Relaxed point defects in GaGe2Sb (I-42d)

Each is one defect in a periodic cell, named by the atoms that it adds and removes. Nearby atoms may have rearranged, and its site needn't be the most stable one. Unless it was free, the lattice is the bulk crystal's, which may come from another functional.

One Ga vacancy (Ga11Ge24Sb12), relaxed in r2SCAN+rVV10:
47
Lattice="2.947 -8.8411 -5.9169 2.947 8.8411 -5.9169 11.7882 23.5764 0" pbc="T T T"
Ge 10.495 10.327 -10.368
Ge 16.457 22.166 -10.4
Ga 5.865 2.952 -8.954
Ga 11.647 14.577 -9.048
Sb 8.847 5.902 -8.895
Sb 8.855 11.821 -8.882
Sb 14.728 23.584 -8.915
Sb 14.548 17.459 -8.75
Ge 4.326 -4.323 -7.524
Ge 4.415 1.651 -7.435
Ge 7.367 4.231 -7.447
Ge 10.315 7.549 -7.403
Ge 4.389 7.611 -7.375
Ge 7.365 10.155 -7.411
Ge 10.364 19.268 -7.361
Ge 13.265 21.908 -7.434
Ge 10.315 13.459 -7.327
Ge 14.475 14.925 -6.163
Sb 11.913 17.459 -6.117
Sb 5.849 11.805 -5.967
Ga 14.742 20.585 -5.96
Sb 5.873 0.011 -5.919
Ga 2.96 2.961 -5.942
Sb 5.92 5.915 -5.938
Ga 8.896 8.926 -5.925
Sb 11.83 11.806 -5.893
Ga 8.826 14.785 -5.865
Sb 11.857 23.62 -5.947
Ge 13.361 19.092 -4.557
Ge 4.211 -1.493 -4.453
Ge 4.264 4.446 -4.466
Ge 7.551 7.457 -4.458
Ge 4.174 10.266 -4.54
Ge 7.526 13.236 -4.458
Ge 10.178 16.286 -4.475
Ge 10.238 22.099 -4.487
Ge 10.232 10.295 -4.391
Ge 13.41 25.152 -4.416
Ga 2.927 0.041 -2.997
Ga 2.934 5.883 -2.969
Sb 5.853 8.867 -2.961
Ga 8.827 11.751 -2.978
Ga 8.847 17.693 -2.964
Sb 11.834 20.619 -2.971
Ge 4.399 7.186 -1.481
Ge 10.318 19.005 -1.496
Ga 5.905 11.787 -0.03
